Relaxed crystal structures

ZnGe2S3 (Imm2), relaxed in r2SCAN:
{"group": "Imm2", "cell": {"a": 3.584, "b": 16.307, "c": 4.979}, "sites": [["Zn", "2a", 0, 0, 0], ["S", "2b", 0, 0.5, 0.8016], ["S", "4d", 0, 0.1262, 0.7926], ["Ge", "4d", 0, 0.3591, 0.9748]]}

ZnGe2S3 (Amm2), relaxed in r2SCAN:
{"group": "Amm2", "cell": {"a": 3.609, "b": 15.09, "c": 4.927}, "sites": [["Zn", "2a", 0, 0, 0], ["S", "2b", 0.5, 0, 0.3018], ["S", "4d", 0, 0.1367, 0.7923], ["Ge", "4e", 0.5, 0.1531, 0.4737]]}

ZnGe2Se3 (Pmmn), relaxed in r2SCAN:
{"group": "Pmmn", "origin": 1, "cell": {"a": 3.809, "b": 15.343, "c": 5.095}, "sites": [["Zn", "2a", 0, 0, 0.2015], ["Se", "2b", 0, 0.5, 0.4949], ["Se", "4e", 0, 0.1435, 1.0018], ["Ge", "4e", 0, 0.3402, 0.3255]]}

ZnGe2S2Br2 (Pm), relaxed in r2SCAN:
{"group": "Pm", "cell": {"a": 4.037, "b": 3.827, "c": 12.173, "beta": 91.85}, "sites": [["Ge", "1a", 0.128, 0, 0.115], ["S", "1a", 0.0026, 0, 0.9224], ["S", "1b", 0.5206, 0.5, 0.1], ["Ge", "1b", 0.6053, 0.5, 0.9074], ["Br", "1b", 0.0075, 0.5, 0.3927], ["Zn", "1a", 0.0206, 0, 0.5147], ["Br", "1a", 0.5319, 0, 0.6292]]}

HgZnGe2O6 (C2/c), relaxed in r2SCAN:
{"group": "C2/c", "cell": {"a": 10.304, "b": 9.525, "c": 5.506, "beta": 110.07}, "sites": [["Hg", "4e", 0, 0.2758, 0.25], ["Zn", "4e", 0, 0.9081, 0.25], ["Ge", "8f", 0.2962, 0.0856, 0.2326], ["O", "8f", 0.1165, 0.0742, 0.1191], ["O", "8f", 0.3733, 0.2469, 0.3563], ["O", "8f", 0.3631, 0.0383, 0.9877]]}

PbZn2GeO6 (R3), relaxed in r2SCAN:
{"group": "R3", "cell": {"a": 5.249, "c": 13.797}, "sites": [["Zn", "3a", 0, 0, 0.365], ["Zn", "3a", 0, 0, 0.6372], ["Ge", "3a", 0, 0, 0.148], ["Pb", "3a", 0, 0, 0.8563], ["O", "9b", 0.2697, -0.0216, 0.2429], ["O", "9b", 0.3272, 0.2947, 0.0815]]}

PbZn8Ge3O16 (P2), relaxed in r2SCAN:
{"group": "P2", "cell": {"a": 6.02, "b": 6.021, "c": 8.416, "beta": 89.14}, "sites": [["Zn", "1a", 0, 0.25, 0], ["Zn", "1b", 0, 0.764, 0.5], ["Zn", "2e", 0.772, 0.0049, 0.2566], ["Zn", "2e", 0.2532, 0.2585, 0.3837], ["Zn", "2e", 0.249, 0.745, 0.1313], ["Pb", "1c", 0.5, 0.2425, 0], ["Ge", "1d", 0.5, 0.7603, 0.5], ["Ge", "2e", 0.7602, 0.5074, 0.2575], ["O", "2e", 0.9763, 0.2789, 0.2564], ["O", "2e", 0.0272, 0.733, 0.7426], ["O", "2e", 0.7288, 0.9719, 0.5032], ["O", "2e", 0.2398, 1.0099, -0.0041], ["O", "2e", 0.5346, 0.2755, 0.2551], ["O", "2e", 0.4787, 0.7342, 0.7288], ["O", "2e", 0.7305, 0.5299, 0.4826], ["O", "2e", 0.2471, 0.4992, 0.9711]]}

ZnGe2I6 (P-3m1), relaxed in r2SCAN:
{"group": "P-3m1", "cell": {"a": 4.189, "c": 21.5}, "sites": [["Zn", "1a", 0, 0, 0], ["Ge", "2c", 0, 0, 0.3309], ["I", "2d", "1/3", "2/3", 0.0736], ["I", "2d", "1/3", "2/3", 0.7516], ["I", "2d", "1/3", "2/3", 0.4136]]}

ZnGe2I6 (Cm), relaxed in r2SCAN:
{"group": "Cm", "cell": {"a": 7.537, "b": 12.925, "c": 7.548, "beta": 110.94}, "sites": [["Zn", "2a", 0.125, 0, 0.375], ["Ge", "4b", 0.0143, 0.3249, 1.0055], ["I", "2a", 0.7634, 0, 0.2988], ["I", "2a", 0.2703, 0, 0.7632], ["I", "4b", 0.2629, 0.1694, 0.2841], ["I", "4b", 0.75, 0.175, 0.7879]]}

ZnGe2I6 (Pm), relaxed in r2SCAN:
{"group": "Pm", "cell": {"a": 7.318, "b": 4.248, "c": 22.831, "beta": 92.37}, "sites": [["Zn", "1a", 0.15, 0, 0.0556], ["Zn", "1a", 0.6374, 0, 0.9584], ["Ge", "1b", 0.7594, 0.5, 0.3479], ["Ge", "1a", 0.2613, 0, 0.3482], ["Ge", "1b", 0.8072, 0.5, 0.6643], ["Ge", "1a", 0.3058, 0, 0.6638], ["I", "1a", 0.9969, 0, 0.95], ["I", "1a", 0.5117, 0, 0.0639], ["I", "1b", 0.0379, 0.5, 0.1138], ["I", "1b", 0.5106, 0.5, 0.9001], ["I", "1b", 0.4184, 0.5, 0.2709], ["I", "1a", 0.9156, 0, 0.2714], ["I", "1b", 0.1059, 0.5, 0.4249], ["I", "1a", 0.6038, 0, 0.4251], ["I", "1b", 0.4618, 0.5, 0.5872], ["I", "1a", 0.9634, 0, 0.587], ["I", "1b", 0.1493, 0.5, 0.7412], ["I", "1a", 0.6516, 0, 0.7408]]}

HgZn3Ge4I16 (Pm), relaxed in r2SCAN:
{"group": "Pm", "cell": {"a": 14.607, "b": 4.263, "c": 15.73, "beta": 93.24}, "sites": [["Hg", "1a", 0.0758, 0, 0.0754], ["Zn", "1a", 0.5785, 0, 0.077], ["Zn", "1a", 0.321, 0, 0.9397], ["Zn", "1a", 0.8117, 0, 0.9298], ["Ge", "1b", 0.3913, 0.5, 0.5092], ["Ge", "1b", 0.8916, 0.5, 0.5107], ["Ge", "1a", 0.1417, 0, 0.5105], ["Ge", "1a", 0.6416, 0, 0.509], ["I", "1a", 0.9899, 0, 0.9113], ["I", "1a", 0.4997, 0, 0.9235], ["I", "1a", 0.2698, 0, 0.0957], ["I", "1a", 0.7594, 0, 0.0858], ["I", "1b", 0.0117, 0.5, 0.1751], ["I", "1b", 0.526, 0.5, 0.1627], ["I", "1b", 0.2521, 0.5, 0.8577], ["I", "1b", 0.744, 0.5, 0.8476], ["I", "1b", 0.217, 0.5, 0.3981], ["I", "1b", 0.7184, 0.5, 0.3977], ["I", "1a", 0.4674, 0, 0.3974], ["I", "1a", 0.9675, 0, 0.3996], ["I", "1b", 0.0658, 0.5, 0.6227], ["I", "1b", 0.5653, 0.5, 0.6206], ["I", "1a", 0.3165, 0, 0.6213], ["I", "1a", 0.8153, 0, 0.6216]]}

HgZn2Ge3I12 (Pm), relaxed in r2SCAN:
{"group": "Pm", "cell": {"a": 7.321, "b": 4.258, "c": 22.89, "beta": 92.04}, "sites": [["Zn", "1a", 0.15, 0, 0.0556], ["Zn", "1a", 0.6392, 0, 0.9584], ["Ge", "1b", 0.7657, 0.5, 0.3498], ["Hg", "1a", 0.2676, 0, 0.3495], ["Ge", "1b", 0.8077, 0.5, 0.6654], ["Ge", "1a", 0.3062, 0, 0.6652], ["I", "1a", 0.9989, 0, 0.9503], ["I", "1a", 0.5116, 0, 0.0637], ["I", "1b", 0.0379, 0.5, 0.1137], ["I", "1b", 0.5142, 0.5, 0.9003], ["I", "1b", 0.4244, 0.5, 0.272], ["I", "1a", 0.9158, 0, 0.2722], ["I", "1b", 0.1087, 0.5, 0.4266], ["I", "1a", 0.6148, 0, 0.4278], ["I", "1b", 0.4639, 0.5, 0.5889], ["I", "1a", 0.9658, 0, 0.5885], ["I", "1b", 0.149, 0.5, 0.7422], ["I", "1a", 0.6515, 0, 0.7416]]}

HgZn2Ge3I12 (P1), relaxed in r2SCAN:
{"group": "P1", "cell": {"a": 7.326, "b": 4.259, "c": 22.885, "alpha": 89.96, "beta": 92.06, "gamma": 90.39}, "sites": [["Zn", "1a", 0.15, 0, 0.0556], ["Zn", "1a", 0.6394, -0.0011, 0.9584], ["Ge", "1a", 0.7646, 0.4877, 0.3491], ["Hg", "1a", 0.2667, -0.0122, 0.3488], ["Ge", "1a", 0.8106, 0.5013, 0.6645], ["Ge", "1a", 0.3091, 0.0042, 0.6642], ["I", "1a", 0.9989, 0.0013, 0.9503], ["I", "1a", 0.5115, 0.0016, 0.0636], ["I", "1a", 0.0381, 0.4986, 0.1136], ["I", "1a", 0.5147, 0.4981, 0.9002], ["I", "1a", 0.4227, 0.4688, 0.2714], ["I", "1a", 0.9132, -0.0084, 0.2713], ["I", "1a", 0.108, 0.5087, 0.4258], ["I", "1a", 0.615, -0.0096, 0.4273], ["I", "1a", 0.4665, 0.5039, 0.5879], ["I", "1a", 0.9683, 0.0053, 0.5876], ["I", "1a", 0.1517, 0.5012, 0.7412], ["I", "1a", 0.654, 0.0021, 0.7407]]}
